Relaxed structures: R-3m KLuS2(0001) on P63/mmc MoSe2(0001)

6 cells of KLuS2(0001) on 8 of MoSe2(0001), with [1-100] along [11-20]; the film is strained by −2.7% and −2.7% in the plane and +2.0% along its normal. The learned potential PET-MAD placed the film on the substrate, for up to three pairs of terminations. DFT then relaxed up to 6 Å on each side of the interface, with the rest of the substrate held and the rest of the film rigid, and the same atoms of each slab alone.

The interface (18 K, 18 Lu, 32 Mo, 36 S and 64 Se atoms), relaxed in r2SCAN+rVV10:
168
Lattice="6.6199 0 0 0 11.466 0 0 0 61.44" pbc="T T F"
Se 1.66 0.955 6.946
Se 4.97 0.955 6.946
Se 0.005 3.822 6.946
Se 3.315 3.822 6.946
Se 1.66 6.688 6.946
Se 4.97 6.688 6.946
Se 0.005 9.555 6.946
Se 3.315 9.555 6.946
Mo 0.003 1.91 8.6
Mo 3.313 1.91 8.6
Mo 1.658 4.777 8.6
Mo 4.968 4.777 8.6
Mo 0.003 7.643 8.6
Mo 3.313 7.643 8.6
Mo 1.658 10.51 8.6
Mo 4.968 10.51 8.6
Se 1.657 0.954 10.249
Se 4.967 0.954 10.249
Se 0.002 3.82 10.249
Se 3.312 3.82 10.249
Se 1.657 6.687 10.249
Se 4.967 6.687 10.249
Se 0.002 9.553 10.249
Se 3.312 9.553 10.249
Se 0 1.911 13.534
Se 3.31 1.911 13.534
Se 1.655 4.777 13.534
Se 4.965 4.777 13.534
Se 0 7.644 13.534
Se 3.31 7.644 13.534
Se 1.655 10.51 13.534
Se 4.965 10.51 13.534
Mo 1.655 0.956 15.193
Mo 4.965 0.956 15.193
Mo 0 3.822 15.193
Mo 3.31 3.822 15.193
Mo 1.655 6.688 15.193
Mo 4.965 6.688 15.193
Mo 0 9.555 15.193
Mo 3.31 9.555 15.193
Se 0 1.911 16.853
Se 3.31 1.911 16.853
Se 1.655 4.777 16.853
Se 4.965 4.777 16.853
Se 0 7.644 16.853
Se 3.31 7.644 16.853
Se 1.655 10.51 16.853
Se 4.965 10.51 16.853
Se 1.655 0.956 20.097
Se 4.965 0.956 20.097
Se 0 3.822 20.097
Se 3.31 3.822 20.097
Se 1.655 6.688 20.097
Se 4.965 6.688 20.097
Se 0 9.555 20.097
Se 3.31 9.555 20.097
Mo 0 1.911 21.756
Mo 3.31 1.911 21.756
Mo 1.655 4.777 21.756
Mo 4.965 4.777 21.756
Mo 0 7.644 21.756
Mo 3.31 7.644 21.756
Mo 1.655 10.51 21.756
Mo 4.965 10.51 21.756
Se 1.655 0.956 23.416
Se 4.965 0.956 23.416
Se 0 3.822 23.416
Se 3.31 3.822 23.416
Se 1.655 6.688 23.416
Se 4.965 6.688 23.416
Se 0 9.555 23.416
Se 3.31 9.555 23.416
Se 0.001 1.907 26.619
Se 3.319 1.908 26.616
Se 1.668 4.782 26.625
Se 4.972 4.788 26.617
Se 0.007 7.645 26.64
Se 3.32 7.646 26.635
Se 1.664 10.504 26.637
Se 4.973 10.5 26.631
Mo 4.962 0.946 28.281
Mo 1.666 0.964 28.277
Mo 3.332 3.816 28.276
Mo 6.618 3.827 28.271
Mo 1.667 6.692 28.29
Mo 4.97 6.684 28.297
Mo 0.004 9.556 28.298
Mo 3.326 9.552 28.298
Se 3.319 1.913 29.938
Se 6.614 1.916 29.913
Se 1.671 4.759 29.911
Se 4.975 4.771 29.945
Se 1.668 10.528 29.933
Se 0.009 7.637 29.951
Se 3.317 7.641 29.957
Se 4.973 10.515 29.954
K 1.202 1.684 32.994
K 1.038 5.556 33.028
K 1.061 9.31 33.004
S 5.516 1.694 34.971
S 2.209 3.618 34.992
S 5.488 5.523 35.012
S 2.201 7.429 35.013
S 5.495 9.331 35.003
S 2.213 11.235 34.991
Lu 3.325 1.694 36.446
Lu 6.597 3.603 36.461
Lu 3.312 5.517 36.474
Lu 6.593 7.428 36.483
Lu 3.317 9.337 36.47
Lu 6.599 11.251 36.458
S 1.108 1.693 37.957
S 4.4 3.598 37.972
S 1.095 5.511 37.976
S 4.396 7.428 37.988
S 1.098 9.345 37.974
S 4.403 11.256 37.969
K 5.508 1.694 40.167
K 2.198 3.605 40.167
K 5.508 5.516 40.167
K 2.198 7.427 40.167
K 5.508 9.338 40.167
K 2.198 11.249 40.167
S 3.302 1.695 42.373
S 6.612 3.606 42.373
S 3.302 5.517 42.373
S 6.612 7.428 42.373
S 3.302 9.339 42.373
S 6.612 11.25 42.373
Lu 1.095 1.694 43.867
Lu 4.405 3.605 43.867
Lu 1.095 5.516 43.867
Lu 4.405 7.427 43.867
Lu 1.095 9.338 43.867
Lu 4.405 11.249 43.867
S 5.508 1.694 45.36
S 2.198 3.605 45.36
S 5.508 5.516 45.36
S 2.198 7.427 45.36
S 5.508 9.338 45.36
S 2.198 11.249 45.36
K 3.302 1.694 47.564
K 6.612 3.605 47.564
K 3.302 5.516 47.564
K 6.612 7.427 47.564
K 3.302 9.338 47.564
K 6.612 11.249 47.564
S 1.089 1.694 49.719
S 4.41 3.605 49.712
S 1.089 5.516 49.719
S 4.41 7.427 49.712
S 1.089 9.338 49.719
S 4.41 11.249 49.712
Lu 5.492 1.69 51.225
Lu 2.211 3.603 51.219
Lu 5.492 5.512 51.225
Lu 2.211 7.425 51.219
Lu 5.492 9.334 51.225
Lu 2.211 11.247 51.219
S 3.315 1.693 52.715
S 6.598 3.604 52.724
S 3.315 5.515 52.715
S 6.598 7.426 52.724
S 3.315 9.337 52.715
S 6.598 11.248 52.724
K 1.111 1.692 54.633
K 1.111 5.514 54.633
K 1.111 9.336 54.633

The strained slab of R-3m KLuS2(0001) alone (18 K, 18 Lu and 36 S atoms), relaxed in r2SCAN+rVV10:
72
Lattice="6.6199 0 0 0 11.466 0 0 0 34.56" pbc="T T F"
K 1.091 1.699 6.537
K 1.094 5.522 6.538
K 1.093 9.341 6.538
S 5.497 1.699 8.406
S 2.22 3.61 8.407
S 5.498 5.521 8.405
S 2.221 7.432 8.409
S 5.497 9.343 8.406
S 2.22 11.254 8.407
Lu 3.326 1.699 9.897
Lu 6.598 3.61 9.896
Lu 3.327 5.521 9.898
Lu 6.598 7.432 9.897
Lu 3.327 9.343 9.898
Lu 6.598 11.254 9.896
S 1.107 1.699 11.377
S 4.405 3.61 11.389
S 1.107 5.521 11.378
S 4.405 7.432 11.389
S 1.107 9.343 11.378
S 4.405 11.254 11.389
K 5.516 1.699 13.581
K 2.206 3.61 13.581
K 5.516 5.521 13.581
K 2.206 7.432 13.581
K 5.516 9.343 13.581
K 2.206 11.254 13.581
S 3.309 1.7 15.788
S 6.619 3.611 15.788
S 3.309 5.522 15.788
S 6.619 7.433 15.788
S 3.309 9.344 15.788
S 6.619 11.255 15.788
Lu 1.103 1.699 17.281
Lu 4.413 3.61 17.281
Lu 1.103 5.521 17.281
Lu 4.413 7.432 17.281
Lu 1.103 9.343 17.281
Lu 4.413 11.254 17.281
S 5.516 1.699 18.774
S 2.206 3.61 18.774
S 5.516 5.521 18.774
S 2.206 7.432 18.774
S 5.516 9.343 18.774
S 2.206 11.254 18.774
K 3.309 1.699 20.979
K 6.619 3.61 20.979
K 3.309 5.521 20.979
K 6.619 7.432 20.979
K 3.309 9.343 20.979
K 6.619 11.254 20.979
S 1.096 1.699 23.134
S 4.417 3.61 23.127
S 1.096 5.521 23.134
S 4.417 7.432 23.127
S 1.096 9.343 23.134
S 4.417 11.254 23.127
Lu 5.5 1.695 24.64
Lu 2.218 3.608 24.633
Lu 5.5 5.517 24.64
Lu 2.218 7.43 24.633
Lu 5.5 9.339 24.64
Lu 2.218 11.252 24.633
S 3.322 1.698 26.13
S 6.606 3.609 26.138
S 3.322 5.52 26.13
S 6.606 7.431 26.138
S 3.322 9.342 26.13
S 6.606 11.253 26.138
K 1.119 1.697 28.048
K 1.119 5.519 28.048
K 1.119 9.341 28.048
